Relaxed structures from a DFT study of an O vacancy near the interface of amorphous Al2O3 on amorphous InGaZn4O7

They can include metastable forms and reference structures, such as a clean host or a free molecule. Learned potentials proposed many of the starting structures, and made any amorphous part.

A reaction's end (Al52Ga11HIn11O154Zn44, charge +1), relaxed in r2SCAN:
273
Lattice="11 0 0 0 11 0 0 0 25.5228" pbc="T T T"
Al 3.67 1.404 0.092
Zn 3.488 4.348 0.133
O 5.344 3.571 0.24
O 8.646 7.787 0.233
Zn 0.62 1.391 0.284
Al 10.739 4.604 0.377
Zn 2.269 6.996 0.381
Zn 5.099 8.717 0.374
Ga 6.644 0.454 0.546
In 7.494 5.734 0.592
Zn 10.541 7.908 0.641
O 6.985 9.68 0.579
O 3.22 8.871 0.793
O 5.923 7.307 1.419
Zn 8.648 2.19 1.514
O 2.991 5.623 1.454
O 3.916 1.843 1.771
O 10.48 1.52 1.876
O 7.792 3.798 2.148
O 6.849 1.271 2.156
O 10.912 4.463 2.153
O 0.899 7.601 2.152
In 7.721 8.361 2.16
In 5.718 3.131 2.356
Zn 4.496 6.501 2.404
O 8.483 6.431 2.472
Zn 1.383 5.695 2.63
Zn 2.431 8.889 2.676
Zn 10.746 10.832 2.815
O 9.564 9.281 2.961
Ga 3.043 0.918 3.116
O 1.686 10.637 3.064
Zn 0.353 2.766 3.211
O 4.883 4.854 3.346
In 8.925 4.774 3.645
Zn 10.585 7.723 3.661
O 3.811 7.877 3.662
O 6.981 9.546 3.677
O 4.411 10.932 3.844
Zn 6.318 0.556 3.887
O 2.164 2.403 3.872
O 5.46 2.467 4.442
O 1.976 5.456 4.48
Zn 5.279 8.933 4.472
Ga 8.665 9.99 4.611
O 10.214 3.35 4.735
In 3.438 3.825 4.712
O 10.297 0.133 4.794
Zn 5.761 5.744 4.849
O 0.973 8.363 4.945
O 9.959 6.288 4.974
Zn 2.647 7.274 5.13
O 7.582 5.001 5.316
Zn 1.032 10.317 5.292
O 7.693 0.417 5.366
O 6.385 7.377 5.583
Zn 4.351 0.547 5.712
In 0.384 4.825 5.756
O 8.967 8.618 5.8
Zn 9.458 1.569 5.906
Ga 8.16 6.847 5.92
O 4.673 4.662 6.119
O 2.494 0.258 6.187
In 6.476 3.239 6.202
O 5.085 9.759 6.231
O 1.868 3.594 6.663
In 10.768 7.962 6.693
O 3.319 7.724 6.869
Zn 6.682 10.788 6.93
Zn 1.565 1.667 7.004
O 5.454 1.452 7.073
O 8.233 2.459 7.143
Zn 5.411 8.149 7.264
O 0.612 6.159 7.432
Zn 2.903 9.61 7.398
O 0.824 9.54 7.46
O 10.752 1.5 7.577
O 8.808 6.898 7.736
Zn 4.713 5.112 7.998
O 6.274 4.022 8.235
Zn 2.389 6.792 8.24
O 6.796 9.588 8.433
Zn 9.733 2.874 8.522
Ga 2.007 3.843 8.521
O 5.638 6.745 8.549
Zn 4.268 1.192 8.581
Zn 0.093 10.876 8.638
Zn 7.024 2.32 8.777
O 2.608 2.135 8.903
Zn 7.322 5.614 8.864
Zn 10.274 5.721 8.946
O 3.894 10.309 8.935
O 3.146 5.127 9.146
In 8.394 8.503 9.183
O 8.823 4.473 9.329
O 0.427 4.013 9.411
O 9.564 10.151 9.687
O 5.722 1.388 9.942
O 2.383 7.743 9.856
O 8.6 2.044 10.061
Zn 5.726 10.227 10.063
O 10.448 7.17 10.228
O 1.2 10.987 10.257
O 7.553 7.067 10.432
Zn 5.55 7.29 10.396
In 2.875 9.621 10.688
Ga 8.594 0.377 10.808
In 2.18 1.713 10.976
Ga 1.089 7.282 11.041
Ga 8.455 3.686 11.085
Zn 3.489 5.125 11.203
O 4.792 8.849 11.249
O 6.634 3.916 11.332
O 7.22 10.339 11.32
Ga 5.445 2.486 11.373
Zn 0.44 4.408 11.363
Zn 10.827 10.014 11.401
O 3.748 3.207 11.57
Zn 9.007 6.946 11.729
O 3.501 0.326 11.822
O 9.636 4.952 11.817
O 4.955 6.146 11.939
O 1.721 5.789 12.033
O 1.21 8.823 12.042
O 9.789 0.422 12.198
O 0.756 2.674 12.151
Zn 6.493 5.315 12.741
O 9.414 8.634 12.653
O 8.476 2.657 12.857
Zn 4.752 7.847 12.966
Zn 7.774 9.59 12.999
O 5.66 1.631 13.112
Ga 10.206 1.997 13.114
Al 4.144 0.553 13.415
O 8.017 6.219 13.601
Zn 0.029 8.591 13.676
Zn 9.693 5.285 13.765
O 3.031 7.546 13.866
Zn 4.307 3.3 13.966
Al 2.021 6.092 13.977
Ga 7.123 2.445 14.074
Zn 1.599 2.699 14.123
O 6.348 8.307 14.103
O 2.737 4.461 14.219
O 0.247 6.669 14.206
O 3.227 1.683 14.308
O 10.545 3.723 14.348
O 6.185 4.087 14.312
O 4.243 9.995 14.32
O 0.233 1.257 14.4
O 7.224 10.638 14.576
O 1.249 9.621 14.838
Al 7.599 7.314 14.939
Al 2.876 8.934 14.921
Al 5.807 9.757 15.216
Al 0.384 0.007 15.534
O 7.801 1.908 15.724
O 9.069 7.831 15.799
Al 8.15 0.205 15.928
O 9.728 10.434 15.938
Al 5.894 4.765 16.031
O 4.389 5.738 15.998
O 1.857 6.051 15.996
Al 0.199 6.71 16.023
O 4.572 3.279 16.136
Al 10.749 3.766 16.066
Al 2.987 4.468 16.119
O 1.499 3.293 16.236
O 6.937 6.352 16.265
O 5.309 0.175 16.529
O 10.085 5.417 16.508
O 3.195 8.44 16.583
O 6.398 8.926 16.672
Al 9.732 8.97 16.931
O 0.916 0.537 17.047
O 7.36 4.134 16.987
Al 4.793 1.795 17.053
O 0.321 8.181 17.061
O 9.867 2.828 17.193
Al 8.479 5.444 17.398
Al 3.501 6.55 17.364
Al 1.598 2.022 17.485
Al 7.956 2.515 17.498
O 7.743 0.075 17.685
Al 6.457 7.522 17.791
Al 1.905 8.665 17.791
O 3.257 1.55 17.935
O 3.098 4.77 17.921
Al 6.084 10.301 17.933
O 6.117 2.305 18.183
O 5.024 6.662 18.404
O 7.865 6.693 18.572
O 2.418 7.238 18.634
O 9.413 9.377 18.637
O 1.085 2.969 18.889
O 2.113 10.02 18.853
Al 10.191 3.097 19.048
O 9.185 4.605 18.961
O 6.033 8.894 19.044
O 8.787 1.935 19.076
Al 8.924 0.157 19.212
Al 3.226 0.342 19.239
O 4.989 0.102 19.344
Al 2.469 4.193 19.43
Al 5.658 3.15 19.635
O 6.389 4.756 19.943
Al 8.18 5.561 20.035
Al 5.157 6.026 20.035
Al 9.846 8.325 19.987
O 3.894 3.169 20.115
O 1.15 5.322 20.066
O 0.588 8.358 20.199
O 10.594 0.242 20.282
Al 2.008 6.989 20.34
Al 1.066 10.104 20.434
Al 4.975 8.793 20.458
O 7.699 10.962 20.506
O 3.589 5.665 20.687
O 9.283 6.799 20.728
O 2.349 0.396 20.789
Al 6.049 0.44 20.826
O 10.547 3.052 20.92
O 3.275 8.421 20.974
O 5.906 2.178 21.101
O 5.837 7.304 21.108
Al 0.563 4.402 21.416
O 9.156 9.128 21.429
Al 10.745 1.452 21.659
O 5.329 10.025 21.654
H 7.43 4.253 21.808
O 8.183 4.862 21.788
Al 4.292 2.728 21.864
O 2.185 3.826 22.073
Al 8.372 10.578 22.14
O 1.849 6.701 22.166
Al 9.046 7.574 22.294
O 0.85 10.102 22.413
Al 3.297 5.388 22.544
Al 2.339 0.358 22.573
O 9.261 1.14 22.58
O 3.98 1.189 22.695
Al 2.943 8.142 22.754
O 1.075 1.656 22.911
O 4.788 4.161 22.895
O 10.714 4.963 22.886
Al 5.877 7.498 22.889
O 6.84 0.392 22.979
O 4.247 6.911 23.193
O 7.613 7.388 23.265
O 10.477 7.636 23.289
Al 9.013 4.484 23.38
Al 5.081 10.668 23.36
O 3.257 9.903 23.475
O 7.526 3.332 23.573
Al 10.685 9.39 23.602
Al 7.931 1.624 23.656
Al 0.813 6.424 23.678
Al 1.675 3.267 23.772
O 8.898 9.797 23.752
O 5.858 8.955 23.991
O 2.286 5.143 24.109
O 1.928 7.949 24.246
Al 6.032 4.151 24.259
Al 7.704 8.799 24.631
O 3.036 2.731 24.725
O 5.06 0.424 25.079
O 0.441 3.192 25.096
O 9.175 4.687 25.109
Al 2.148 9.632 25.073
O 0.309 9.615 25.248
O 8.105 1.332 25.348
O 0.358 6.196 25.439
O 2.217 0.374 25.509

A reaction's end (Al52Ga11HIn11O154Zn44, charge +1), relaxed in r2SCAN:
273
Lattice="11 0 0 0 11 0 0 0 25.5228" pbc="T T T"
Zn 3.55 4.406 0.042
O 2.181 0.381 0.083
Al 3.615 1.426 0.148
O 8.628 7.816 0.154
Zn 0.557 1.373 0.283
Al 10.776 4.596 0.383
In 7.58 5.885 0.377
Zn 2.305 7.024 0.383
Zn 5.055 8.701 0.418
H 6.215 3.898 0.489
Zn 10.563 7.91 0.498
Ga 6.619 0.497 0.56
O 7.061 9.755 0.667
O 3.167 8.891 0.8
O 3.048 5.615 1.42
O 5.931 7.314 1.425
Zn 8.596 2.228 1.522
O 3.935 1.947 1.803
O 10.405 1.523 1.875
O 0.895 7.6 2.118
In 7.749 8.348 2.144
O 6.82 1.248 2.22
O 7.624 3.769 2.185
O 10.894 4.474 2.162
O 8.552 6.413 2.344
Zn 4.54 6.46 2.418
Zn 1.405 5.692 2.588
In 5.668 3.006 2.693
Zn 2.416 8.898 2.678
Zn 10.72 10.853 2.842
O 9.55 9.285 3.003
Ga 3.019 0.942 3.131
O 1.665 10.653 3.082
Zn 0.314 2.783 3.198
O 4.835 4.817 3.418
In 8.857 4.798 3.602
Zn 10.593 7.701 3.613
O 3.792 7.839 3.653
O 6.984 9.389 3.749
Zn 6.338 0.279 3.814
O 4.403 10.909 3.767
O 2.116 2.418 3.857
O 1.908 5.467 4.471
Zn 5.236 8.851 4.526
O 5.205 2.421 4.669
O 10.151 3.374 4.709
Ga 8.692 9.958 4.658
O 10.293 0.138 4.82
In 3.324 3.837 4.833
Zn 5.695 5.752 4.923
O 0.954 8.371 4.916
O 9.874 6.316 4.952
Zn 2.612 7.266 5.124
O 7.656 0.386 5.325
O 7.522 4.977 5.291
Zn 1.06 10.341 5.29
O 6.371 7.367 5.649
Zn 4.419 0.658 5.657
In 0.301 4.849 5.742
Zn 9.44 1.586 5.891
O 8.952 8.642 5.911
Ga 8.151 6.848 5.956
O 2.55 0.329 6.129
O 4.615 4.697 6.189
O 5.03 9.792 6.219
In 6.439 3.267 6.274
O 1.817 3.613 6.641
In 10.793 8.009 6.691
O 3.317 7.727 6.845
Zn 6.674 10.774 6.926
Zn 1.553 1.658 7.001
O 8.221 2.465 7.125
O 5.522 1.433 7.172
Zn 5.422 8.178 7.312
Zn 2.989 9.655 7.316
O 0.578 6.184 7.407
O 0.875 9.602 7.392
O 10.74 1.511 7.562
O 8.755 6.848 7.767
Zn 4.692 5.119 8.07
Zn 2.389 6.806 8.219
O 6.249 4.015 8.289
O 6.764 9.541 8.404
Zn 9.706 2.873 8.514
Ga 1.98 3.847 8.511
Zn 4.25 1.188 8.606
O 5.611 6.75 8.584
Zn 0.102 10.88 8.614
Zn 6.982 2.276 8.781
O 2.583 2.134 8.871
Zn 7.307 5.616 8.893
Zn 10.241 5.72 8.94
O 3.889 10.3 8.934
O 3.095 5.136 9.156
In 8.371 8.491 9.205
O 8.802 4.457 9.336
O 0.398 4.014 9.39
O 9.569 10.139 9.634
O 2.34 7.754 9.83
O 5.695 1.359 9.985
O 8.568 2.027 10.037
Zn 5.699 10.213 10.059
O 10.421 7.163 10.226
O 1.185 10.986 10.242
Zn 5.54 7.282 10.429
O 7.538 7.053 10.454
In 2.854 9.613 10.679
Ga 8.593 0.356 10.765
In 2.157 1.707 10.968
Ga 1.068 7.271 11.029
Ga 8.428 3.665 11.082
Zn 3.462 5.114 11.232
O 7.251 10.258 11.241
O 6.611 3.908 11.343
Zn 0.421 4.396 11.349
O 4.768 8.846 11.258
Ga 5.415 2.488 11.388
Zn 10.812 9.998 11.387
O 3.708 3.191 11.524
Zn 8.996 6.929 11.749
O 3.458 0.311 11.835
O 9.62 4.921 11.815
O 1.695 5.781 12.019
O 4.939 6.129 11.955
O 1.201 8.815 12.024
O 0.728 2.662 12.148
O 9.771 0.413 12.163
O 9.421 8.64 12.635
O 8.451 2.629 12.847
Zn 6.481 5.303 12.762
Zn 4.742 7.834 12.974
Zn 7.777 9.591 12.967
O 5.626 1.628 13.12
Ga 10.181 1.976 13.106
Al 4.117 0.54 13.419
O 8.026 6.217 13.581
Zn 0.034 8.578 13.663
Zn 9.677 5.241 13.761
O 3.01 7.534 13.85
Zn 4.302 3.275 14.034
Al 1.983 6.081 13.985
O 6.391 8.327 14.047
Ga 7.11 2.424 14.08
Zn 1.571 2.669 14.119
O 2.7 4.429 14.189
O 0.196 6.651 14.168
O 3.203 1.66 14.329
O 6.184 4.07 14.321
O 4.258 9.982 14.329
O 0.203 1.216 14.384
O 10.504 3.682 14.381
O 7.232 10.695 14.527
O 1.255 9.602 14.825
Al 7.626 7.313 14.929
Al 2.88 8.914 14.918
Al 5.856 9.749 15.164
Al 0.375 10.972 15.525
O 7.799 1.914 15.734
O 9.149 7.755 15.802
Al 8.167 0.209 15.907
O 4.334 5.711 15.931
O 1.784 6.041 15.936
O 9.716 10.389 15.932
Al 5.883 4.782 16.033
Al 0.109 6.73 15.999
O 4.583 3.263 16.149
Al 10.739 3.739 16.097
Al 2.93 4.477 16.081
O 1.487 3.252 16.231
O 6.829 6.372 16.165
O 5.324 0.153 16.569
O 10.103 5.378 16.575
O 3.206 8.417 16.573
O 6.598 8.945 16.58
O 0.915 0.519 17.029
O 7.355 4.135 17.033
Al 9.725 8.946 16.966
Al 4.816 1.795 17.077
O 0.329 8.188 17.071
O 9.832 2.837 17.252
Al 3.517 6.54 17.334
Al 1.624 1.982 17.483
Al 7.929 2.476 17.533
Al 8.562 5.328 17.538
O 7.776 0.139 17.686
Al 6.474 7.462 17.691
Al 1.915 8.661 17.798
O 3.05 4.783 17.854
Al 6.185 10.266 17.868
O 3.292 1.519 17.96
O 6.118 2.273 18.236
O 5.057 6.567 18.317
O 7.82 6.613 18.509
O 2.462 7.234 18.619
O 9.411 9.427 18.663
O 2.16 10.038 18.837
O 1.099 2.943 18.877
O 5.975 8.854 18.875
Al 10.19 3.074 19.101
O 9.2 4.592 19.115
O 8.767 1.936 19.15
Al 8.926 0.168 19.256
Al 3.251 0.346 19.281
Al 2.484 4.169 19.349
O 4.941 10.911 19.61
Al 5.728 3.177 19.696
O 3.93 3.232 20.039
Al 5.219 6.082 20.003
O 6.453 4.785 20.051
O 1.225 5.275 20.086
Al 8.176 5.623 20.146
Al 9.936 8.493 20.068
O 0.666 8.376 20.152
O 10.617 0.219 20.274
Al 2.064 6.985 20.321
Al 4.928 8.947 20.311
Al 1.147 10.1 20.43
O 9.232 7.012 20.514
O 7.7 10.845 20.558
O 3.641 5.761 20.667
O 2.319 0.48 20.78
O 10.604 3.013 20.939
O 3.24 8.552 20.939
Al 6.08 0.413 21.049
O 5.826 7.429 20.959
O 5.851 2.16 21.119
Al 0.718 4.287 21.413
Al 10.771 1.409 21.671
O 9.442 9.169 21.664
Al 4.173 2.785 21.82
O 5.435 9.795 21.829
O 2.356 3.712 22.062
O 8.409 5.517 22.106
O 1.888 6.729 22.14
Al 8.416 10.539 22.198
Al 8.961 7.283 22.253
O 0.917 10.073 22.369
Al 3.428 5.516 22.503
Al 2.335 0.37 22.567
O 9.266 1.136 22.552
O 3.999 1.173 22.652
Al 5.816 7.993 22.674
Al 2.918 8.219 22.717
O 4.834 4.254 22.764
O 6.793 0.455 22.932
O 1.076 1.651 22.958
O 10.967 4.766 22.952
O 4.314 7.098 23.105
O 7.518 7.818 23.134
O 7.678 3.38 23.338
Al 9.152 4.508 23.313
O 10.422 7.484 23.282
Al 10.58 9.31 23.399
O 3.224 9.965 23.518
Al 5.023 10.713 23.467
Al 7.937 1.671 23.597
Al 0.879 6.406 23.658
Al 1.708 3.302 23.78
Al 6.219 4.29 23.867
O 8.889 9.964 23.868
O 2.41 5.176 24.05
O 1.946 7.939 24.227
O 5.776 9.121 24.174
Al 7.673 8.929 24.625
O 3.118 2.755 24.706
O 5.025 0.505 25.139
O 9.239 4.643 25.076
O 0.267 9.584 25.096
Al 2.089 9.642 25.052
O 0.564 3.198 25.184
O 7.975 1.49 25.324
O 5.504 3.591 25.422
O 0.427 6.167 25.43

A reaction's end (Al52Ga11HIn11O154Zn44, charge +1), relaxed in r2SCAN:
273
Lattice="11 0 0 0 11 0 0 0 25.5228" pbc="T T T"
O 2.184 0.375 0.04
Al 3.615 1.425 0.129
Zn 3.594 4.393 0.069
O 5.48 3.78 0.19
O 8.625 7.816 0.21
Zn 0.584 1.384 0.312
Zn 2.285 6.988 0.342
Al 10.786 4.596 0.415
Zn 5.074 8.681 0.435
Ga 6.631 0.526 0.579
In 7.57 5.731 0.601
Zn 10.53 7.88 0.643
O 7.048 9.778 0.698
O 3.184 8.862 0.79
Zn 8.635 2.287 1.442
O 3.015 5.628 1.431
O 5.961 7.3 1.453
O 3.909 1.935 1.775
O 10.429 1.552 1.882
O 7.787 3.906 2.113
O 0.889 7.601 2.148
O 6.862 1.375 2.166
O 10.917 4.49 2.195
In 7.735 8.381 2.195
In 5.714 3.206 2.339
Zn 4.485 6.526 2.409
O 8.617 6.495 2.468
Zn 1.419 5.71 2.623
Zn 2.389 8.906 2.676
Zn 10.732 10.869 2.833
O 9.562 9.312 2.989
O 1.681 10.678 3.044
Ga 3.042 0.958 3.115
Zn 0.345 2.78 3.219
O 4.879 4.889 3.359
Zn 10.567 7.718 3.64
O 3.801 7.913 3.649
In 8.949 4.809 3.65
O 6.977 9.573 3.701
O 4.425 10.973 3.813
Zn 6.337 0.6 3.876
O 2.156 2.426 3.882
O 5.457 2.502 4.439
O 1.985 5.473 4.481
Zn 5.262 8.972 4.464
Ga 8.667 10.011 4.633
O 10.211 3.371 4.746
In 3.442 3.842 4.721
O 10.301 0.159 4.809
Zn 5.755 5.776 4.863
O 0.973 8.381 4.918
O 9.964 6.313 5.007
Zn 2.647 7.295 5.122
O 7.582 5.028 5.299
Zn 1.029 10.33 5.305
O 7.691 0.445 5.371
O 6.392 7.407 5.585
Zn 4.359 0.592 5.686
In 0.394 4.84 5.759
O 8.965 8.645 5.832
Zn 9.461 1.594 5.91
Ga 8.162 6.868 5.934
O 4.677 4.684 6.124
O 2.507 0.284 6.165
In 6.48 3.263 6.199
O 5.05 9.784 6.227
O 1.877 3.605 6.66
In 10.783 7.973 6.676
O 3.329 7.726 6.859
Zn 6.668 10.801 6.919
Zn 1.564 1.677 6.995
O 5.456 1.471 7.07
O 8.236 2.486 7.139
Zn 5.422 8.165 7.26
O 0.617 6.173 7.434
O 0.848 9.555 7.43
Zn 2.945 9.628 7.362
O 10.756 1.506 7.576
O 8.799 6.894 7.745
Zn 4.715 5.122 8.005
O 6.274 4.031 8.236
Zn 2.4 6.797 8.23
O 6.782 9.58 8.405
Zn 9.739 2.882 8.52
Ga 2.012 3.842 8.521
O 5.642 6.754 8.545
Zn 4.269 1.2 8.576
Zn 0.107 10.873 8.623
Zn 7.021 2.327 8.77
O 2.603 2.13 8.896
Zn 7.328 5.62 8.86
Zn 10.274 5.723 8.939
O 3.897 10.315 8.933
O 3.147 5.126 9.147
In 8.379 8.507 9.179
O 8.823 4.474 9.331
O 0.427 4.012 9.401
O 9.573 10.143 9.658
O 5.724 1.384 9.937
O 2.392 7.733 9.852
O 8.599 2.039 10.046
Zn 5.715 10.221 10.045
O 10.458 7.155 10.234
O 1.197 10.975 10.252
O 7.558 7.066 10.433
Zn 5.554 7.282 10.393
In 2.873 9.611 10.678
Ga 8.6 0.368 10.776
In 2.177 1.699 10.97
Ga 1.102 7.263 11.037
Ga 8.45 3.674 11.078
Zn 3.489 5.106 11.207
O 4.792 8.842 11.245
O 6.631 3.9 11.337
O 7.236 10.306 11.269
Ga 5.438 2.475 11.371
Zn 0.445 4.394 11.353
Zn 10.822 9.989 11.39
O 3.737 3.187 11.554
Zn 9.017 6.92 11.724
O 3.492 0.308 11.826
O 9.642 4.925 11.814
O 4.962 6.127 11.928
O 1.726 5.769 12.03
O 1.22 8.808 12.03
O 0.749 2.658 12.148
O 9.78 0.404 12.177
O 9.431 8.62 12.633
O 8.472 2.639 12.848
Zn 6.491 5.299 12.75
Zn 4.745 7.82 12.948
Zn 7.79 9.57 12.953
O 5.651 1.615 13.108
Ga 10.2 1.975 13.101
Al 4.141 0.529 13.415
O 8.032 6.192 13.587
Zn 0.045 8.553 13.658
Zn 9.692 5.236 13.759
O 3.037 7.513 13.866
Zn 4.307 3.264 14
Al 2.005 6.065 13.989
O 6.39 8.282 14.049
Ga 7.119 2.433 14.064
Zn 1.591 2.665 14.118
O 2.723 4.421 14.208
O 0.222 6.633 14.183
O 3.221 1.647 14.322
O 6.175 4.064 14.318
O 4.27 9.966 14.323
O 0.226 1.214 14.378
O 10.529 3.679 14.374
O 7.243 10.649 14.53
O 1.272 9.58 14.813
Al 7.63 7.283 14.935
Al 2.894 8.897 14.927
Al 5.864 9.706 15.143
Al 0.404 10.958 15.5
O 7.803 1.904 15.712
O 9.147 7.751 15.787
Al 8.203 0.211 15.867
O 9.744 10.382 15.898
Al 5.884 4.74 16.041
O 4.362 5.701 15.967
O 1.809 6.024 15.962
Al 0.132 6.698 16.012
Al 10.742 3.724 16.093
Al 2.955 4.453 16.097
O 1.498 3.239 16.234
O 4.581 3.237 16.164
O 6.906 6.318 16.218
O 5.318 0.131 16.575
O 10.086 5.362 16.567
O 3.204 8.412 16.591
O 6.574 8.887 16.57
Al 9.741 8.94 16.928
O 0.953 0.478 17.008
O 7.332 4.087 17.035
Al 4.81 1.767 17.101
O 0.334 8.168 17.069
O 9.849 2.781 17.22
Al 3.509 6.524 17.357
Al 1.628 1.954 17.467
Al 7.939 2.449 17.531
Al 8.499 5.343 17.491
O 7.794 0.11 17.639
Al 6.469 7.451 17.729
Al 1.911 8.657 17.811
Al 6.226 10.228 17.804
O 3.061 4.76 17.878
O 3.286 1.497 17.994
O 6.112 2.23 18.267
O 5.046 6.582 18.355
O 7.821 6.615 18.561
O 2.444 7.223 18.637
O 9.386 9.38 18.622
O 1.092 2.901 18.866
O 5.967 8.889 18.885
O 2.104 10.024 18.875
O 9.151 4.515 19.046
O 8.784 1.889 19.123
Al 10.19 3.037 19.075
Al 8.9 0.125 19.246
Al 3.178 0.342 19.338
Al 2.466 4.117 19.352
Al 5.71 3.162 19.712
O 4.833 10.889 19.741
Al 5.221 6.078 20.039
Al 9.88 8.366 19.983
O 3.912 3.218 20.08
O 6.444 4.769 20.05
O 1.236 5.235 20.095
Al 8.2 5.54 20.133
O 0.614 8.353 20.185
O 10.533 0.146 20.324
Al 2.051 6.954 20.34
Al 4.897 8.981 20.313
O 9.45 6.781 20.476
Al 1.068 10.062 20.463
O 7.638 10.891 20.521
O 3.655 5.765 20.726
O 2.204 0.465 20.822
O 10.603 2.983 20.927
O 5.832 7.441 20.975
O 3.216 8.542 20.957
Al 6.035 0.429 21.073
O 5.851 2.18 21.155
Al 0.69 4.277 21.433
O 9.08 8.968 21.479
Al 10.754 1.385 21.685
Al 4.187 2.796 21.876
O 5.44 9.745 21.872
O 2.335 3.72 22.099
O 8.382 5.49 22.106
Al 8.4 10.501 22.122
O 1.858 6.711 22.155
Al 9.019 7.229 22.16
O 0.819 10.047 22.431
O 9.236 1.093 22.543
Al 2.302 0.367 22.604
O 3.99 1.141 22.634
Al 3.416 5.498 22.551
Al 5.735 8.017 22.666
Al 2.871 8.21 22.723
O 6.774 0.43 22.923
O 4.822 4.238 22.876
O 1.044 1.646 22.986
O 10.912 4.764 22.963
O 4.275 7.114 23.144
O 10.399 7.497 23.259
O 7.472 7.552 23.256
O 7.611 3.371 23.433
Al 9.082 4.498 23.369
O 3.211 9.947 23.521
Al 5.024 10.705 23.479
Al 7.912 1.655 23.578
Al 10.621 9.268 23.573
Al 0.835 6.388 23.663
H 7.306 6.684 23.745
Al 1.703 3.305 23.808
O 8.875 9.833 23.77
Al 6.142 4.23 24.12
O 2.381 5.192 24.09
O 1.877 7.963 24.222
O 5.844 9.096 24.179
O 3.125 2.743 24.677
Al 7.686 8.941 24.727
O 5.039 0.506 25.133
O 9.233 4.604 25.13
Al 2.089 9.632 25.086
O 0.582 3.208 25.217
O 0.255 9.579 25.224
O 8.037 1.41 25.291
O 0.384 6.18 25.435
